Relaxed point defects in PrCsO2 (P63/mmc)

Each is one defect in a periodic cell, named by the atoms that it adds and removes. Nearby atoms may have rearranged, and its site needn't be the most stable one. Unless it was free, the lattice is the bulk crystal's, which may come from another functional.

One O vacancy (Cs14O27Pr14, charge +2), relaxed in r2SCAN:
55
Lattice="7.4394 6.4427 0 -1.8598 9.664 0 0 0 13.8179" pbc="T T T"
Pr 0.052 6.38 0.043
Pr 3.753 6.517 0.045
Pr 1.78 9.658 0.047
Pr 3.72 12.888 0.057
O 1.891 5.332 1.178
O 5.627 5.372 1.161
O -0.049 8.585 1.176
O 3.738 8.637 1.174
O 5.559 11.778 1.159
O 1.838 11.854 1.163
Cs 3.716 4.297 3.465
Cs 1.86 7.517 3.498
Cs 3.723 10.734 3.465
Cs 5.584 13.964 3.466
Cs -0.003 4.316 3.591
Cs 5.563 7.505 3.59
Cs 0.016 10.73 3.591
O -0.002 2.149 5.687
O 1.838 5.364 5.712
O 5.577 5.393 5.703
O 0.003 8.612 5.712
O 3.733 8.578 5.71
O 1.839 11.799 5.702
O 5.599 11.802 5.703
Pr 1.857 3.219 6.93
Pr -0.004 6.448 6.908
Pr 3.718 6.441 6.907
Pr 7.437 6.447 6.931
Pr 1.864 9.666 6.908
Pr 5.582 9.665 6.931
Pr 3.719 12.887 6.871
O 0.003 4.3 8.109
O 3.725 4.289 8.088
O 1.86 7.517 8.104
O 5.575 7.518 8.109
O 0.001 10.735 8.109
O 3.724 10.749 8.089
O 5.569 13.96 8.089
Cs 1.847 5.386 10.312
Cs 5.561 5.363 10.288
Cs 0.018 8.596 10.313
Cs 3.712 8.578 10.31
Cs 1.872 11.802 10.287
Cs 5.58 11.832 10.286
Cs -0.001 2.149 10.38
O 3.75 4.32 12.61
O 3.683 10.755 12.609
O 5.589 13.924 12.61
O 0.006 4.226 12.746
O 1.863 7.52 12.699
O 5.64 7.56 12.747
O -0.061 10.774 12.745
Pr 2.044 3.333 13.67
Pr 5.394 9.775 13.669
Pr 5.582 15.896 13.668

One O vacancy (Cs14O27Pr14, charge +1, atomic moments summing to 0.2 μB), relaxed in r2SCAN:
55
Lattice="7.4394 6.4427 0 -1.8598 9.664 0 0 0 13.8179" pbc="T T T"
Pr 0.03 6.408 0.018
Pr 3.737 6.489 0.018
Pr 1.812 9.658 0.021
Pr 3.718 12.886 0.019
O 1.881 5.364 1.172
O 5.597 5.357 1.159
O -0.017 8.573 1.173
O 3.713 8.613 1.173
O 1.864 11.836 1.164
O 5.558 11.805 1.159
Cs -0.001 4.334 3.549
Cs 3.711 4.294 3.452
Cs 1.862 7.517 3.478
Cs 5.547 7.497 3.546
Cs 3.729 10.737 3.456
Cs 5.581 13.971 3.452
Cs 0.034 10.727 3.552
O -0.002 2.15 5.718
O 1.854 5.368 5.723
O 5.583 5.377 5.722
O 0 8.597 5.723
O 3.723 8.592 5.725
O 1.854 11.814 5.722
O 5.581 11.807 5.722
Pr 0.002 0.001 6.927
Pr 1.861 3.223 6.927
Pr -0.003 6.449 6.909
Pr 3.717 6.442 6.907
Pr 1.864 9.667 6.909
Pr 5.577 9.667 6.928
Pr 3.72 12.887 6.889
O 0.001 4.302 8.106
O 3.724 4.298 8.103
O 1.86 7.518 8.103
O 5.577 7.515 8.105
O 0.004 10.739 8.106
O 3.718 10.744 8.105
O 5.577 13.958 8.104
Cs 1.852 5.376 10.332
Cs 5.569 5.371 10.315
Cs 0.007 8.594 10.334
Cs 3.719 8.583 10.333
Cs 1.863 11.806 10.316
Cs 5.585 11.822 10.314
Cs -0.002 2.15 10.379
O 3.72 4.304 12.618
O 3.712 10.737 12.618
O 5.586 13.955 12.617
O 0.003 4.251 12.693
O 1.86 7.519 12.655
O 5.617 7.542 12.693
O -0.037 10.759 12.686
Pr 1.978 3.29 13.727
Pr 5.461 9.735 13.729
Pr 5.58 15.971 13.726

One Cs vacancy (Cs13O28Pr14, charge -1), relaxed in r2SCAN:
55
Lattice="7.4394 6.4427 0 -1.8598 9.664 0 0 0 13.8179" pbc="T T T"
Pr -0.002 6.445 0.02
Pr 3.719 6.435 0.02
Pr 1.868 9.662 0.02
O 0.001 2.141 1.181
O 5.589 5.35 1.196
O 1.855 5.353 1.216
O -0.003 8.598 1.217
O 3.734 8.585 1.216
O 1.87 11.822 1.197
O 5.564 11.807 1.195
Cs -0.003 4.287 3.451
Cs 3.716 4.284 3.452
Cs 1.863 7.512 3.452
Cs 5.588 7.509 3.45
Cs 0.001 10.743 3.453
Cs 3.732 10.733 3.451
Cs 5.576 13.963 3.451
O -0.001 2.147 5.722
O 1.852 5.358 5.687
O 5.588 5.352 5.707
O -0.007 8.6 5.685
O 3.732 8.59 5.688
O 1.87 11.824 5.706
O 5.562 11.809 5.707
Pr 0.004 0.014 6.94
Pr 1.846 3.212 6.94
Pr -0.004 6.448 6.884
Pr 3.719 6.436 6.884
Pr 1.866 9.664 6.884
Pr 5.592 9.654 6.942
Pr 3.721 12.883 6.912
O 0.003 4.342 8.032
O 5.541 7.492 8.033
O 0.042 10.714 8.034
O 3.717 4.3 8.089
O 1.86 7.515 8.064
O 3.716 10.729 8.091
O 5.587 13.96 8.089
Cs 1.793 5.298 10.36
Cs 5.635 5.452 10.361
Cs 3.81 8.563 10.36
Cs -0.024 8.678 10.361
Cs 5.626 11.722 10.36
Cs 1.76 11.816 10.362
O 3.717 4.297 12.632
O 3.72 10.727 12.631
O 5.59 13.954 12.632
O 0.002 4.338 12.689
O 1.862 7.513 12.657
O 5.541 7.488 12.688
O 0.044 10.71 12.688
Pr 0.004 0.012 13.78
Pr 1.847 3.213 13.781
Pr 5.594 9.651 13.782
Pr 3.72 12.882 13.809

One Pr vacancy (Cs14O28Pr13, charge -3), loosely relaxed in r2SCAN:
55
Lattice="7.4394 6.4427 0 -1.8598 9.664 0 0 0 13.8179" pbc="T T T"
Pr 1.822 3.179 0.008
Pr 3.776 6.429 0.004
Pr -0.016 6.495 0.011
O 1.862 5.369 1.132
O 3.802 8.581 1.249
O 1.809 11.745 1.248
O 5.546 11.881 1.248
O 0.021 2.525 1.388
O 5.238 5.195 1.391
O 0.32 8.385 1.387
Cs 5.651 7.505 3.28
Cs -0.041 10.679 3.279
Cs 5.556 14.017 3.274
Cs 3.631 4.204 3.422
Cs -0.027 4.416 3.424
Cs 1.975 7.479 3.42
Cs 3.719 10.741 3.404
O 0.007 2.148 5.736
O 5.577 5.374 5.735
O -0.006 8.583 5.738
O 3.735 8.604 5.735
O 1.863 11.788 5.737
O 5.557 11.816 5.737
O 1.861 5.367 5.764
Pr 1.86 3.212 6.908
Pr -0.005 6.445 6.906
Pr 3.728 6.445 6.907
Pr 7.438 6.444 6.91
Pr 1.853 9.656 6.909
Pr 5.588 9.658 6.91
Pr 3.716 12.894 6.907
O 0.022 4.29 8.081
O 3.714 4.314 8.081
O 1.847 7.499 8.081
O 5.582 7.523 8.081
O 0.006 10.731 8.079
O 3.72 10.737 8.051
O 5.573 13.956 8.078
Cs 1.859 5.366 10.415
Cs 3.602 8.625 10.401
Cs 5.61 11.689 10.394
Cs 1.951 11.894 10.396
Cs 0.027 2.085 10.543
Cs 5.622 5.427 10.536
Cs -0.068 8.601 10.535
O 5.265 7.72 12.427
O 0.341 10.91 12.427
O 5.561 13.58 12.428
O 0.034 4.222 12.569
O 3.772 4.359 12.567
O 1.778 7.523 12.57
O 3.722 10.738 12.684
Pr 5.595 9.608 13.805
Pr 1.809 9.677 13.808
Pr 3.76 12.928 13.808

One Pr vacancy (Cs14O28Pr13, charge -2, atomic moments summing to 0.8 μB), loosely relaxed in r2SCAN:
55
Lattice="7.4394 6.4427 0 -1.8598 9.664 0 0 0 13.8179" pbc="T T T"
Pr 1.846 3.208 0.011
Pr -0.008 6.465 0.016
Pr 1.838 9.663 0
O 1.867 5.371 1.135
O 3.795 8.586 1.231
O 1.814 11.751 1.232
O 5.543 11.87 1.232
O 0.018 2.522 1.382
O 5.246 5.197 1.381
O 0.317 8.391 1.379
Cs 5.65 7.497 3.312
Cs -0.048 10.679 3.317
Cs 5.564 14.025 3.298
Cs 3.646 4.221 3.45
Cs 1.96 7.484 3.446
Cs 3.717 10.74 3.434
Cs -0.021 4.394 3.452
O 0.004 2.15 5.731
O 5.574 5.372 5.732
O -0.004 8.578 5.735
O 3.732 8.59 5.731
O 1.853 11.804 5.731
O 5.574 11.821 5.725
O 1.862 5.366 5.756
Pr 1.85 3.216 6.917
Pr 0.003 6.445 6.918
Pr 3.727 6.437 6.919
Pr 7.438 6.443 6.91
Pr 1.853 9.665 6.896
Pr 5.582 9.66 6.9
Pr 3.726 12.888 6.898
O 0.007 4.285 8.093
O 3.723 4.299 8.086
O 1.852 7.514 8.087
O 5.579 7.527 8.082
O 0.007 10.733 8.084
O 3.719 10.736 8.059
O 5.575 13.953 8.083
Cs 1.86 5.368 10.383
Cs 3.625 8.618 10.374
Cs 5.606 11.707 10.364
Cs 1.937 11.879 10.365
Cs 0.009 2.075 10.513
Cs 5.624 5.433 10.5
Cs -0.066 8.606 10.505
O 5.269 7.715 12.436
O 0.333 10.912 12.436
O 5.562 13.581 12.434
O 0.036 4.229 12.583
O 3.764 4.355 12.584
O 1.789 7.518 12.588
O 3.72 10.738 12.682
Pr 3.75 6.444 13.815
Pr 5.588 9.635 13.798
Pr 3.734 12.904 13.81

One interstitial O atom (Cs14O29Pr14, charge -2), loosely relaxed in r2SCAN:
57
Lattice="7.4394 6.4427 0 -1.8598 9.664 0 0 0 13.8179" pbc="T T T"
Pr -0.001 0.004 0.416
O 0.013 2.411 1.072
O 5.358 5.246 1.08
O 0.226 8.467 1.064
O 3.706 8.624 1.106
O 1.889 11.811 1.11
O 5.563 11.791 1.103
O 1.864 5.372 1.168
O -1.846 9.674 2.65
Cs 0.001 4.22 3.381
Cs 3.78 4.347 3.383
Cs 1.776 7.556 3.384
Cs 3.718 10.723 3.413
Cs 5.384 7.592 3.477
Cs 0.184 10.855 3.486
Cs 5.575 13.752 3.486
O 1.858 5.372 5.738
O -0.006 2.199 5.785
O 5.544 5.343 5.786
O 0.041 8.567 5.793
O 3.688 8.618 5.831
O 1.894 11.826 5.831
O 5.566 11.779 5.831
Pr 0 0.006 6.844
Pr 1.852 3.228 6.935
Pr 0.006 6.441 6.941
Pr 3.721 6.431 6.934
Pr 1.85 9.669 6.964
Pr 5.582 9.661 6.962
Pr 3.716 12.893 6.965
O 0.011 4.295 8.144
O 3.709 4.306 8.146
O 1.859 7.508 8.138
O 5.589 7.49 8.107
O -0.033 10.75 8.108
O 5.6 13.987 8.104
O 3.72 10.741 8.18
Cs 1.856 5.376 10.335
Cs 3.717 8.576 10.345
Cs 5.597 11.834 10.343
Cs 0.006 2.1 10.431
Cs 5.628 5.396 10.43
Cs -0.04 8.622 10.43
Cs 1.838 11.816 10.352
O 0.017 4.3 12.487
O 3.716 4.319 12.481
O 1.862 7.507 12.485
O 3.733 10.744 12.479
O 5.572 7.51 12.646
O -0.003 10.754 12.649
O 5.594 13.956 12.656
Pr 1.875 3.232 13.735
Pr 0.012 6.439 13.742
Pr 3.716 6.446 13.746
Pr 1.863 9.67 13.724
Pr 5.584 9.66 13.736
Pr 3.712 12.891 13.735

One interstitial O atom (Cs14O29Pr14, charge -1, atomic moments summing to 0.9 μB), loosely relaxed in r2SCAN:
57
Lattice="7.4394 6.4427 0 -1.8598 9.664 0 0 0 13.8179" pbc="T T T"
Pr 7.388 6.478 0.138
O -0.08 2.381 1.089
O 5.341 5.332 1.1
O 3.679 8.64 1.138
O 5.518 11.817 1.123
O 1.838 11.855 1.131
O 1.805 5.389 1.165
O 0.107 8.534 1.179
O -1.565 9.507 2.386
Cs 0.037 4.243 3.408
Cs 3.769 4.36 3.404
Cs 1.804 7.539 3.426
Cs 5.625 7.498 3.423
Cs 3.764 10.645 3.43
Cs 0.238 10.916 3.536
Cs 5.547 13.677 3.536
O 1.883 5.353 5.734
O 0.038 2.153 5.761
O 5.595 5.333 5.759
O 0.052 8.559 5.778
O 3.736 8.586 5.762
O 1.927 11.805 5.823
O 5.607 11.762 5.825
Pr 1.885 3.22 6.939
Pr 0.04 6.429 6.943
Pr 3.755 6.419 6.914
Pr -1.827 9.642 6.886
Pr 5.617 9.633 6.936
Pr 1.888 9.64 6.953
Pr 3.745 12.875 6.959
O 0.035 4.277 8.142
O 3.74 4.295 8.136
O 1.904 7.493 8.129
O 5.609 7.479 8.113
O 0.01 10.729 8.109
O 5.627 13.958 8.123
O 3.753 10.711 8.158
Cs -0.014 2.15 10.392
Cs 1.843 5.384 10.351
Cs 5.575 5.389 10.395
Cs -0.03 8.612 10.412
Cs 3.704 8.589 10.355
Cs 1.825 11.83 10.361
Cs 5.567 11.831 10.361
O 3.656 4.327 12.535
O -0.034 4.362 12.538
O 3.633 10.774 12.542
O 5.523 7.54 12.621
O 1.783 7.558 12.565
O 5.549 14.014 12.647
O -0.06 10.758 12.652
Pr 5.53 9.697 13.741
Pr 1.804 3.254 13.773
Pr -0.054 6.458 13.773
Pr 3.659 6.476 13.763
Pr 1.825 9.704 13.767
Pr 3.668 12.939 13.771

One interstitial Cs atom (Cs15O28Pr14, charge +1), loosely relaxed in r2SCAN:
57
Lattice="7.4394 6.4427 0 -1.8598 9.664 0 0 0 13.8179" pbc="T T T"
Pr -1.794 9.718 0.003
O 3.705 8.756 1.021
O 1.97 11.919 0.989
O 5.679 11.839 1.125
O 0.076 2.197 1.201
O 1.965 5.428 1.169
O 5.633 5.401 1.151
O 0.048 8.633 1.161
Cs 4.463 7.29 3.044
Cs 1.088 10.542 3.019
Cs 5.41 13.668 3.25
Cs 0.207 4.099 3.362
Cs 3.749 4.124 3.56
Cs 1.32 7.286 3.688
Cs 4.229 10.599 3.705
Cs -0.016 0.698 3.98
O 1.96 5.386 5.745
O 5.692 5.437 5.747
O 3.777 8.649 5.723
O 1.966 11.867 5.728
O -0.01 8.691 5.783
O 5.687 11.849 5.774
O 0.072 2.3 5.966
Pr 3.815 6.504 6.9
Pr 1.919 9.72 6.918
Pr 3.802 12.939 6.938
Pr 1.953 3.282 6.985
Pr 0.066 6.474 6.966
Pr 5.662 9.727 7.037
Pr -1.778 9.681 7.161
O 3.837 4.369 8.107
O 1.938 7.574 8.071
O 3.762 10.808 8.121
O 0.082 4.388 8.163
O 5.621 7.566 8.165
O 0.104 10.785 8.164
O 5.667 13.986 8.167
Cs 1.93 5.433 10.309
Cs 3.787 8.634 10.296
Cs 1.936 11.885 10.309
Cs 0.065 2.213 10.422
Cs 5.647 5.417 10.38
Cs 0.079 8.628 10.384
Cs 5.651 11.874 10.377
O 1.924 7.549 12.547
O 3.812 10.794 12.533
O 0.078 4.359 12.597
O 3.781 4.372 12.554
O 5.648 7.56 12.614
O 0.021 10.807 12.58
O 5.681 14.031 12.605
Pr 1.95 9.711 13.601
Pr 1.919 3.278 13.744
Pr 3.763 6.458 13.665
Pr 3.799 12.936 13.722
Pr 0.079 6.5 13.783
Pr 5.65 9.72 13.759

One interstitial Pr atom (Cs14O28Pr15, charge +3), loosely relaxed in r2SCAN:
57
Lattice="7.4394 6.4427 0 -1.8598 9.664 0 0 0 13.8179" pbc="T T T"
Pr 0.075 6.35 0.047
Pr 3.85 6.356 0.048
Pr 1.938 9.525 0
Pr -1.74 9.582 0.049
Pr 5.628 9.625 0.054
O 1.874 11.773 1.078
O 0.359 2.18 1.188
O 1.989 5.023 1.191
O 5.695 5.282 1.201
O 0.093 8.476 1.219
O 3.773 8.514 1.207
O 5.635 11.736 1.22
Pr 2.182 3.028 2.324
Cs 5.464 13.725 3.329
Cs 5.62 7.872 3.436
Cs 1.849 7.501 3.502
Cs 3.467 10.78 3.58
Cs 4.109 4.948 3.828
Cs -0.201 4.476 3.853
Cs -0.4 10.102 3.87
O 2.867 2.655 4.556
O -0.131 2.129 5.779
O 1.842 5.539 5.789
O 3.698 8.589 5.769
O 5.566 11.846 5.826
O 5.723 5.443 5.884
O 0.044 8.523 5.943
Pr 1.834 3.263 6.712
Pr 0.027 6.43 7.036
Pr 3.769 6.459 7.009
Pr 5.551 9.666 7.005
Pr 0.025 0.074 7.069
Pr 1.894 9.488 7.084
Pr 3.907 13.005 7.081
O 3.716 4.231 7.945
O 0.13 10.856 7.971
O 0.052 4.243 8.06
O 3.668 10.801 8.062
O 1.924 7.535 8.239
O 5.577 7.544 8.212
O 5.575 13.975 8.245
Cs 0.033 2.107 10.22
Cs 1.93 5.368 10.231
Cs 1.934 11.784 10.153
Cs 5.628 11.763 10.442
Cs 5.64 5.367 10.481
Cs 0.043 8.528 10.485
Cs 3.789 8.561 10.513
O -0.008 4.26 12.531
O 3.86 4.259 12.528
O 0.078 10.593 12.531
O 1.947 7.385 12.724
O 3.832 10.64 12.701
O 5.702 13.884 12.711
O 5.687 7.449 12.764
Pr 1.91 3.159 13.112
Pr 3.823 12.818 13.779

One interstitial Pr atom (Cs14O28Pr15, charge +2, atomic moments summing to 0.4 μB), loosely relaxed in r2SCAN:
57
Lattice="7.4394 6.4427 0 -1.8598 9.664 0 0 0 13.8179" pbc="T T T"
Pr 0.074 6.341 0.04
Pr 3.838 6.35 0.038
Pr 1.94 9.536 0.001
Pr -1.741 9.58 0.041
Pr 5.638 9.62 0.044
O 1.845 11.779 1.044
O 0.366 2.182 1.116
O 1.976 5.028 1.14
O 5.697 5.292 1.175
O 0.097 8.469 1.198
O 3.779 8.512 1.194
O 5.634 11.73 1.209
Pr 2.176 3.057 2.43
Cs 5.692 7.912 3.443
Cs 5.432 13.693 3.364
Cs 1.842 7.441 3.496
Cs 3.471 10.741 3.542
Cs 4.112 5.007 3.774
Cs -0.389 10.075 3.807
Cs -0.159 4.49 3.857
O 2.952 2.614 4.646
O -0.116 2.126 5.815
O 1.847 5.537 5.832
O 3.695 8.602 5.779
O 5.554 11.856 5.848
O 5.709 5.436 5.899
O 0.023 8.533 5.949
Pr 1.85 3.254 6.727
Pr 0.015 6.432 7.031
Pr 3.766 6.461 6.998
Pr 5.554 9.67 6.995
Pr 0.022 0.079 7.06
Pr 1.882 9.502 7.068
Pr 3.882 13.003 7.079
O 3.712 4.24 7.98
O 0.124 10.851 8.002
O 0.044 4.256 8.077
O 3.66 10.798 8.075
O 1.918 7.557 8.24
O 5.572 7.553 8.22
O 5.557 13.969 8.25
Cs 0.026 2.111 10.229
Cs 1.932 5.374 10.244
Cs 1.935 11.781 10.175
Cs 5.621 11.766 10.443
Cs 5.638 5.373 10.482
Cs 0.039 8.52 10.478
Cs 3.785 8.56 10.507
O -0.005 4.258 12.515
O 3.865 4.259 12.518
O 0.086 10.577 12.509
O 1.943 7.392 12.705
O 5.682 7.449 12.742
O 3.831 10.647 12.686
O 5.696 13.876 12.693
Pr 1.916 3.141 13.168
Pr 3.813 12.821 13.793

O in place of one Cs atom (Cs13O29Pr14, charge -1), loosely relaxed in r2SCAN:
56
Lattice="7.4394 6.4427 0 -1.8598 9.664 0 0 0 13.8179" pbc="T T T"
Pr 3.705 6.42 0.002
Pr -0.025 6.492 0.016
Pr 1.957 9.616 0.1
O 0.031 2.136 1.122
O 5.614 5.378 1.134
O 1.823 5.308 1.166
O -0.011 8.639 1.207
O 3.727 8.59 1.243
O 1.866 11.842 1.164
O 5.538 11.824 1.177
Cs -0.028 4.304 3.417
Cs 3.708 4.285 3.414
Cs 5.58 7.517 3.428
Cs -0.012 10.758 3.385
Cs 5.563 13.981 3.406
Cs 1.832 7.505 3.463
Cs 3.725 10.764 3.464
O 1.828 5.366 5.644
O -0.029 8.605 5.645
O 3.71 8.592 5.65
O -0.034 2.165 5.683
O 5.558 5.363 5.669
O 1.844 11.842 5.665
O 5.541 11.818 5.683
Pr 1.839 9.677 6.844
Pr 1.817 3.227 6.897
Pr 3.692 6.447 6.858
Pr -0.025 6.459 6.854
Pr 7.416 6.473 6.89
Pr 5.566 9.661 6.922
Pr 3.691 12.894 6.877
O -0.025 4.354 7.999
O 1.837 7.532 8.03
O 5.514 7.496 7.998
O 0.019 10.724 7.974
O 5.561 13.974 8.048
O 3.688 4.307 8.056
O 3.687 10.741 8.054
Cs 1.744 5.306 10.324
Cs 5.61 5.496 10.32
Cs -0.056 8.696 10.305
Cs 5.574 11.748 10.333
Cs 1.73 11.837 10.308
Cs 3.754 8.59 10.362
O 0.992 1.587 11.917
O 3.699 4.31 12.599
O 0.252 10.59 12.641
O 3.728 10.718 12.638
O 5.579 13.979 12.595
O -0.055 4.428 12.678
O 1.868 7.529 12.677
O 5.447 7.504 12.681
Pr 1.812 3.248 13.699
Pr 7.393 6.477 13.696
Pr 5.615 9.669 13.739
Pr 3.705 12.88 13.778

O in place of one Cs atom (Cs13O29Pr14, charge -3), loosely relaxed in r2SCAN:
56
Lattice="7.4394 6.4427 0 -1.8598 9.664 0 0 0 13.8179" pbc="T T T"
Pr 0.006 0.018 0.045
Pr 3.72 12.905 -0.001
Pr 0.002 6.45 0.085
Pr 3.711 6.441 0.077
Pr 1.868 9.683 0.076
O 0.005 2.168 1.21
O 3.726 8.615 1.249
O 1.865 11.831 1.215
O 5.545 11.811 1.215
O 1.858 5.338 1.275
O 5.583 5.343 1.257
O 0.006 8.628 1.279
Cs 3.756 4.227 3.446
Cs 1.883 7.467 3.446
Cs 5.595 13.919 3.441
Cs 0.06 10.727 3.454
Cs -0.018 4.224 3.556
Cs 5.609 7.52 3.568
Cs 3.812 10.689 3.571
O 5.632 5.217 5.563
O 1.901 5.251 5.551
O 0.089 8.548 5.564
O 3.641 8.451 5.612
O 0.135 2.069 5.71
O 1.955 11.757 5.657
O 5.624 11.865 5.696
Pr 3.732 6.341 6.786
Pr 0.056 6.387 6.808
Pr -1.762 9.589 6.799
Pr 1.97 9.59 6.84
Pr 1.926 3.137 6.882
Pr 3.809 12.831 6.912
Pr 5.754 9.519 7.551
O 5.601 7.198 7.747
O 0.267 4.407 7.968
O 1.92 7.457 8.026
O 0.082 10.618 8.001
O 5.696 13.924 8.031
O 3.763 4.239 8.058
O 3.67 10.731 8.092
O 5.94 9.191 9.725
Cs 1.789 5.279 10.3
Cs 5.874 6.199 10.29
Cs -0.03 8.645 10.311
Cs 1.761 11.895 10.321
Cs 3.519 8.71 10.448
Cs 5.614 11.796 10.417
O 3.704 4.318 12.682
O 0.033 10.706 12.721
O 3.683 10.766 12.692
O 5.613 13.991 12.73
O 0.026 4.385 12.78
O 1.842 7.507 12.757
O 5.53 7.479 12.852
Pr 1.837 3.231 13.81
Pr 5.59 9.664 13.753

O in place of one Cs atom (Cs13O29Pr14, charge -2, atomic moments summing to 0.9 μB), loosely relaxed in r2SCAN:
56
Lattice="7.4394 6.4427 0 -1.8598 9.664 0 0 0 13.8179" pbc="T T T"
Pr 0.009 0.012 0.006
Pr 3.733 12.878 0.004
Pr 0.005 6.438 0.06
Pr 3.721 6.427 0.062
Pr 1.879 9.665 0.064
O 0.009 2.148 1.207
O 5.597 5.335 1.233
O 1.884 11.82 1.222
O 5.56 11.8 1.217
O 1.86 5.342 1.262
O 0.004 8.603 1.259
O 3.741 8.587 1.25
Cs 1.881 7.513 3.45
Cs -0.004 4.272 3.513
Cs 3.751 4.259 3.454
Cs 5.619 7.524 3.523
Cs 0.031 10.744 3.468
Cs 3.784 10.717 3.534
Cs 5.599 13.955 3.465
O 1.886 5.321 5.596
O 0.033 8.634 5.632
O 5.635 5.326 5.659
O 3.776 8.562 5.706
O 1.921 11.818 5.679
O 5.595 11.818 5.741
O 0.024 2.139 5.775
Pr 3.716 6.402 6.819
Pr 0.035 6.454 6.831
Pr 1.894 3.2 6.938
Pr -1.799 9.666 6.931
Pr 1.937 9.655 6.865
Pr 3.772 12.874 6.915
Pr 5.693 9.605 7.194
O 0.18 4.469 7.971
O 5.507 7.298 7.955
O 1.894 7.508 8.031
O 0.112 10.685 8.012
O 3.742 4.285 8.086
O 3.698 10.76 8.098
O 5.642 13.961 8.08
O 6.27 8.946 9.417
Cs 1.789 5.275 10.329
Cs 1.773 11.824 10.347
Cs 5.682 5.615 10.353
Cs 3.704 8.579 10.377
Cs -0.031 8.692 10.353
Cs 5.674 11.623 10.367
O 3.72 4.299 12.664
O 1.856 7.505 12.718
O 0.056 10.7 12.729
O 3.712 10.729 12.671
O 5.606 13.963 12.677
O 0.024 4.346 12.753
O 5.535 7.464 12.785
Pr 1.855 3.208 13.81
Pr 5.597 9.641 13.788

O in place of one Pr atom (Cs14O29Pr13, charge +1, atomic moments summing to 1.7 μB), loosely relaxed in r2SCAN:
56
Lattice="7.4394 6.4427 0 -1.8598 9.664 0 0 0 13.8179" pbc="T T T"
Pr 1.762 3.22 0.024
Pr 1.955 9.57 0.007
Pr 3.71 6.326 0.093
Pr 0.112 6.525 0.08
Pr 5.652 9.872 0.091
Pr 3.531 12.877 0.087
O 3.854 8.56 1.039
O 1.834 5.396 1.12
O 1.816 11.749 1.138
O 5.567 11.935 1.099
O 0.421 8.409 1.341
O 0.003 2.613 1.363
O 5.152 5.127 1.449
Cs 5.625 7.508 3.305
Cs -0.04 10.692 3.287
Cs 5.559 14.004 3.324
Cs 1.948 7.493 3.545
Cs 3.711 10.729 3.527
Cs 3.608 4.213 3.573
Cs -0.018 4.396 3.557
O -0.013 2.152 5.724
O 5.556 5.355 5.723
O 0.006 8.565 5.736
O 3.711 8.602 5.739
O 1.859 11.775 5.744
O 5.562 11.801 5.744
O 1.836 5.362 5.78
Pr 7.433 6.437 6.833
Pr 1.839 3.2 6.917
Pr -0.01 6.438 6.93
Pr 3.703 6.441 6.884
Pr 5.575 9.642 6.905
Pr 1.843 9.651 6.913
Pr 3.717 12.874 6.871
O -0.024 4.271 8.128
O 3.709 4.279 8.082
O 1.859 7.522 8.134
O 5.57 7.499 8.096
O -0.022 10.717 8.113
O 3.726 10.731 8.132
O 5.56 13.957 8.099
Cs 5.521 5.334 10.113
Cs -0.009 2.11 10.293
Cs -0.025 8.594 10.285
Cs 3.708 8.583 10.303
Cs 1.905 11.82 10.286
Cs 5.578 11.802 10.311
Cs 1.848 5.357 10.396
O 0.279 10.865 12.34
O -0.003 4.309 12.592
O 3.709 4.312 12.632
O 5.99 6.899 12.623
O 1.861 7.489 12.59
O 3.776 10.783 12.625
O 5.285 14.533 12.646
O 6.956 6.116 13.253

O in place of one Pr atom (Cs14O29Pr13, charge -1, atomic moments summing to 1.7 μB), loosely relaxed in r2SCAN:
56
Lattice="7.4394 6.4427 0 -1.8598 9.664 0 0 0 13.8179" pbc="T T T"
Pr 1.816 3.204 0.038
Pr 5.6 9.656 0.015
Pr 0.067 6.42 0.065
Pr 3.638 12.885 0.071
O 1.855 5.418 1.164
O 3.753 8.623 1.213
O 1.863 11.804 1.23
O 5.555 11.911 1.18
O 0.013 2.574 1.385
O 5.245 5.225 1.446
O 0.316 8.426 1.446
Cs 5.643 7.556 3.32
Cs -0.041 10.762 3.362
Cs 3.727 10.762 3.44
Cs 5.567 14.041 3.36
Cs 3.649 4.289 3.516
Cs -0.019 4.431 3.479
Cs 1.957 7.532 3.494
O 0.01 2.171 5.74
O 5.578 5.393 5.738
O -0.004 8.615 5.73
O 3.724 8.613 5.726
O 1.85 11.838 5.738
O 5.567 11.848 5.735
O 1.863 5.393 5.76
Pr -0.001 0.028 6.918
Pr 1.847 3.243 6.944
Pr 0.001 6.478 6.912
Pr 3.727 6.463 6.924
Pr 1.854 9.694 6.91
Pr 5.58 9.673 6.895
Pr 3.725 12.915 6.915
O -0.005 4.318 8.1
O 3.723 4.336 8.103
O 1.847 7.543 8.093
O 5.576 7.545 8.098
O 0.008 10.754 8.106
O 3.727 10.759 8.067
O 5.582 13.978 8.111
Cs 3.618 8.663 10.347
Cs 5.587 11.698 10.271
Cs 1.858 5.39 10.408
Cs -0.023 8.663 10.449
Cs 1.942 11.914 10.367
Cs 5.593 5.471 10.462
Cs 0.007 2.093 10.567
O 5.566 13.567 12.299
O 5.226 7.751 12.434
O 0.345 10.946 12.448
O 0.034 4.31 12.615
O 3.782 4.373 12.629
O 1.787 7.542 12.622
O 3.712 10.79 12.68
O 5.592 14.641 13.225
Pr 3.743 6.499 13.792
Pr 1.857 9.708 13.768
